Relaxed surfaces of BaSnF6 (R-3m)

Miller indices refer to the conventional cell with roughly a = 7.5 Å, c = 7.3 Å. A slab's termination, or an adsorbate's site, needn't be the most stable one. Unless it was free, the lattice is the bulk crystal's, which may come from another functional.

A (11-20) slab (3 Ba, 18 F and 3 Sn atoms), relaxed in r2SCAN+rVV10:
24
Lattice="4.9619 0 0 -1.3143 6.4026 0 0 0 25.9465" pbc="T T F"
F 3.718 0.889 7.906
F -0.07 5.514 7.906
Sn 2.481 0 9.134
F 1.594 1.78 9.152
F 2.053 4.623 9.152
Ba -0.657 3.201 9.325
F 3.688 0.697 10.554
F -0.04 5.705 10.554
F 0.549 2.516 11.638
F 3.099 3.886 11.638
Ba 0 0 12.973
F 2.575 1.388 12.973
Sn 1.824 3.201 12.973
F 1.073 5.015 12.973
F 0.549 2.516 14.308
F 3.099 3.886 14.308
F 3.688 0.697 15.393
F -0.04 5.705 15.393
Ba -0.657 3.201 16.622
Sn 2.481 0 16.813
F 1.594 1.78 16.794
F 2.053 4.623 16.794
F 3.718 0.889 18.041
F -0.07 5.514 18.041

A (10-10) slab (5 Ba, 30 F and 5 Sn atoms), relaxed in r2SCAN+rVV10 with the first 14 atoms held:
40
Lattice="7.3687 0 0 0 7.4675 0 0 0 27.5162" pbc="T T F"
F 7.36 3.734 12.211
F 2.447 1.34 12.376
F 2.447 6.128 12.376
F 4.922 2.394 12.985
F 4.922 5.073 12.985
F 0.009 0 13.149
Ba 2.456 3.734 13.758
Sn 6.141 3.734 13.758
F 4.903 0 14.367
F 7.36 2.394 14.531
F 7.36 5.073 14.531
F 2.465 1.34 15.14
F 2.465 6.128 15.14
F 4.922 3.734 15.305
F 4.992 3.734 7.979
F 2.294 2.445 8.693
F 2.294 5.022 8.693
Sn 3.61 3.734 9.379
Ba 7.351 3.734 9.568
F 2.549 0 10.133
F 4.817 2.357 10.192
F 4.817 5.111 10.192
F 0.004 1.322 10.76
F 0.004 6.145 10.76
F 2.482 3.734 11.021
Sn 1.241 0 11.574
Ba 4.852 0 11.631
Ba 0.061 0 15.885
Sn 3.671 0 15.942
F 2.431 3.734 16.495
F 4.909 1.322 16.756
F 4.909 6.145 16.756
F 0.096 2.357 17.325
F 0.096 5.111 17.325
F 2.363 0 17.383
Ba 4.93 3.734 17.948
Sn 1.302 3.734 18.138
F 2.619 2.445 18.823
F 2.619 5.022 18.823
F 7.289 3.734 19.537
